Relaxed structures from a DFT study of Au on Si's site next to interstitial Si in Si (Fd-3m)

They can include metastable forms, forms that only their symmetry keeps from distorting, and reference structures, such as a clean host or a free molecule. Many lattices were held, and may come from another functional. Learned potentials proposed many of the starting structures, and made any amorphous part.

A supercell with the defect (1 Au and 64 Si atoms, charge -1), relaxed in r2SCAN:
65
Lattice="10.8884 0 0 0 0 10.8885 0 -10.8885 0" pbc="T T T"
Si 0.715 -4.776 0.645
Si 8.833 -2.006 0.645
Si 0.683 -10.192 0.676
Si 6.119 -10.203 0.689
Si 3.407 -7.491 0.689
Si 8.84 -7.467 0.683
Si 6.143 -4.77 0.683
Si 3.419 -2.04 0.676
Si 0.439 -2.282 0.922
Si 4.754 -8.856 2.048
Si 10.218 -8.822 2.029
Si 2.052 -6.116 2.032
Si 4.789 -3.393 2.03
Si 7.494 -0.669 2.032
Si 7.433 -6.177 2.067
Si 2.087 -0.636 2.063
Au 9.981 -3.627 2.27
Si 3.43 -10.182 3.437
Si 8.856 -10.194 3.392
Si 0.676 -7.468 3.407
Si 6.091 -7.519 3.404
Si 3.417 -4.756 3.392
Si 0.718 -2.004 3.416
Si 6.143 -2.046 3.407
Si 8.661 -4.949 3.59
Si 2.039 -8.836 4.763
Si 7.487 -8.848 4.763
Si 10.185 -6.177 4.817
Si 4.762 -6.124 4.764
Si 2.055 -3.395 4.753
Si 7.434 -3.426 4.817
Si 4.776 -0.683 4.764
Si 10.217 -0.668 4.753
Si 0.671 -10.202 6.129
Si 6.128 -10.217 6.122
Si 3.393 -7.483 6.122
Si 0.679 -4.767 6.106
Si 3.408 -2.051 6.128
Si 8.843 -2.043 6.106
Si 8.848 -7.52 6.159
Si 6.09 -4.762 6.159
Si 10.204 -8.855 7.498
Si 4.768 -8.842 7.479
Si 2.04 -6.124 7.475
Si 7.485 -6.125 7.485
Si 4.755 -3.406 7.497
Si 10.218 -3.392 7.459
Si 2.047 -0.675 7.471
Si 7.487 -0.681 7.474
Si 3.404 -10.208 8.844
Si 8.813 -10.181 8.821
Si 0.673 -7.488 8.844
Si 3.43 -4.797 8.821
Si 8.856 -4.755 8.83
Si 0.684 -2.039 8.829
Si 6.123 -2.049 8.843
Si 6.126 -7.484 8.854
Si 2.048 -8.835 10.201
Si 7.484 -8.835 10.209
Si 4.775 -6.127 10.209
Si 10.215 -6.114 10.196
Si 2.085 -3.427 10.164
Si 7.496 -3.396 10.195
Si 4.777 -0.675 10.201
Si 10.183 -0.638 10.164

A supercell with the defect (1 Au and 64 Si atoms, charge -1), relaxed in HSE06:
65
Lattice="10.8884 0 0 0 0 10.8885 0 -10.8885 0" pbc="T T T"
Si 0.722 -4.775 0.638
Si 8.834 -2 0.638
Si 0.684 -10.194 0.676
Si 6.12 -10.202 0.689
Si 3.406 -7.49 0.688
Si 8.841 -7.467 0.684
Si 6.144 -4.769 0.684
Si 3.418 -2.038 0.675
Si 0.421 -2.301 0.941
Si 4.754 -8.855 2.045
Si 10.219 -8.822 2.028
Si 2.052 -6.114 2.032
Si 4.788 -3.392 2.028
Si 7.495 -0.669 2.032
Si 7.431 -6.18 2.066
Si 2.095 -0.628 2.065
Au 9.966 -3.641 2.285
Si 3.433 -10.179 3.438
Si 8.856 -10.194 3.391
Si 0.676 -7.467 3.406
Si 6.089 -7.521 3.403
Si 3.417 -4.755 3.391
Si 0.725 -1.997 3.416
Si 6.143 -2.047 3.406
Si 8.646 -4.965 3.605
Si 2.039 -8.834 4.763
Si 7.488 -8.847 4.762
Si 10.186 -6.18 4.819
Si 4.763 -6.122 4.762
Si 2.055 -3.394 4.752
Si 7.431 -3.425 4.819
Si 4.777 -0.683 4.763
Si 10.217 -0.667 4.752
Si 0.671 -10.202 6.129
Si 6.128 -10.216 6.122
Si 3.394 -7.483 6.121
Si 0.678 -4.766 6.105
Si 3.408 -2.051 6.128
Si 8.844 -2.044 6.105
Si 8.849 -7.522 6.161
Si 6.088 -4.761 6.161
Si 10.205 -8.856 7.498
Si 4.769 -8.841 7.479
Si 2.039 -6.124 7.473
Si 7.487 -6.124 7.484
Si 4.755 -3.405 7.497
Si 10.22 -3.39 7.46
Si 2.047 -0.675 7.47
Si 7.487 -0.682 7.472
Si 3.404 -10.207 8.844
Si 8.811 -10.18 8.819
Si 0.673 -7.488 8.844
Si 3.432 -4.8 8.818
Si 8.857 -4.754 8.83
Si 0.685 -2.038 8.831
Si 6.123 -2.049 8.843
Si 6.127 -7.484 8.853
Si 2.047 -8.834 10.201
Si 7.485 -8.835 10.209
Si 4.777 -6.127 10.209
Si 10.215 -6.113 10.196
Si 2.093 -3.428 10.156
Si 7.497 -3.396 10.195
Si 4.778 -0.674 10.201
Si 10.183 -0.631 10.156

A supercell with the defect (1 Au and 64 Si atoms, charge -1), relaxed in PBEsol:
65
Lattice="10.8884 0 0 0 0 10.8885 0 -10.8885 0" pbc="T T T"
Si 0.679 -10.207 0.681
Si 6.113 -10.204 0.69
Si 3.404 -7.496 0.689
Si 8.842 -7.468 0.679
Si 0.705 -4.773 0.656
Si 6.143 -4.769 0.68
Si 3.405 -2.044 0.68
Si 8.834 -2.015 0.654
Si 0.464 -2.255 0.898
Si 10.219 -8.823 2.027
Si 2.053 -6.117 2.03
Si 4.788 -3.391 2.028
Si 7.492 -0.668 2.03
Si 4.755 -8.853 2.05
Si 7.437 -6.175 2.06
Si 2.095 -0.63 2.081
Au 9.992 -3.613 2.261
Si 8.856 -10.194 3.391
Si 0.679 -7.469 3.405
Si 6.095 -7.515 3.403
Si 3.418 -4.755 3.391
Si 0.712 -2.01 3.414
Si 6.143 -2.044 3.406
Si 3.436 -10.177 3.45
Si 8.666 -4.946 3.585
Si 2.036 -8.834 4.769
Si 7.489 -8.845 4.761
Si 10.19 -6.175 4.814
Si 4.766 -6.122 4.762
Si 2.057 -3.392 4.753
Si 7.436 -3.422 4.814
Si 4.779 -0.687 4.77
Si 10.219 -0.665 4.753
Si 0.67 -10.204 6.136
Si 6.129 -10.214 6.12
Si 3.395 -7.481 6.12
Si 0.681 -4.766 6.105
Si 3.405 -2.051 6.134
Si 8.845 -2.041 6.104
Si 8.848 -7.517 6.156
Si 6.092 -4.761 6.157
Si 10.201 -8.854 7.498
Si 4.769 -8.84 7.478
Si 2.037 -6.129 7.471
Si 7.487 -6.123 7.481
Si 4.755 -3.408 7.498
Si 10.221 -3.389 7.459
Si 2.043 -0.679 7.48
Si 7.481 -0.685 7.471
Si 3.403 -10.208 8.844
Si 8.8 -10.178 8.816
Si 0.674 -7.493 8.847
Si 3.434 -4.811 8.816
Si 8.857 -4.754 8.828
Si 0.68 -2.044 8.845
Si 6.117 -2.048 8.846
Si 6.129 -7.483 8.852
Si 2.044 -8.843 10.205
Si 7.479 -8.834 10.211
Si 4.778 -6.132 10.212
Si 10.218 -6.114 10.194
Si 2.088 -3.447 10.161
Si 7.495 -3.394 10.193
Si 4.768 -0.677 10.205
Si 10.165 -0.635 10.16

A supercell with the defect (1 Au and 64 Si atoms, charge -1), relaxed in RPBE:
65
Lattice="10.8884 0 0 0 0 10.8885 0 -10.8885 0" pbc="T T T"
Si 0.717 -4.768 0.643
Si 8.84 -2.004 0.642
Si 0.682 -10.202 0.678
Si 6.117 -10.204 0.688
Si 3.405 -7.492 0.688
Si 8.844 -7.468 0.679
Si 6.143 -4.767 0.68
Si 3.41 -2.041 0.677
Si 0.444 -2.276 0.919
Si 4.755 -8.854 2.046
Si 10.22 -8.823 2.027
Si 2.052 -6.113 2.03
Si 4.788 -3.391 2.027
Si 7.496 -0.669 2.03
Si 7.429 -6.182 2.058
Si 2.098 -0.626 2.074
Au 9.962 -3.645 2.29
Si 3.437 -10.175 3.444
Si 8.856 -10.193 3.391
Si 0.679 -7.468 3.404
Si 6.091 -7.519 3.403
Si 3.418 -4.754 3.391
Si 0.722 -2 3.41
Si 6.142 -2.043 3.404
Si 8.634 -4.977 3.616
Si 2.038 -8.834 4.765
Si 7.489 -8.846 4.762
Si 10.192 -6.182 4.821
Si 4.765 -6.122 4.762
Si 2.056 -3.392 4.751
Si 7.429 -3.419 4.82
Si 4.778 -0.684 4.766
Si 10.218 -0.667 4.751
Si 0.671 -10.203 6.131
Si 6.128 -10.214 6.121
Si 3.395 -7.482 6.12
Si 0.681 -4.764 6.105
Si 3.407 -2.05 6.13
Si 8.846 -2.041 6.105
Si 8.849 -7.521 6.16
Si 6.089 -4.761 6.16
Si 10.204 -8.856 7.499
Si 4.769 -8.841 7.478
Si 2.039 -6.127 7.472
Si 7.487 -6.123 7.483
Si 4.755 -3.405 7.498
Si 10.221 -3.389 7.46
Si 2.045 -0.676 7.475
Si 7.484 -0.683 7.471
Si 3.404 -10.207 8.844
Si 8.806 -10.178 8.816
Si 0.674 -7.489 8.845
Si 3.435 -4.805 8.815
Si 8.857 -4.754 8.829
Si 0.683 -2.04 8.839
Si 6.121 -2.048 8.844
Si 6.129 -7.482 8.852
Si 2.046 -8.839 10.203
Si 7.482 -8.835 10.209
Si 4.777 -6.129 10.21
Si 10.217 -6.112 10.196
Si 2.094 -3.437 10.155
Si 7.498 -3.393 10.195
Si 4.773 -0.676 10.203
Si 10.175 -0.63 10.155
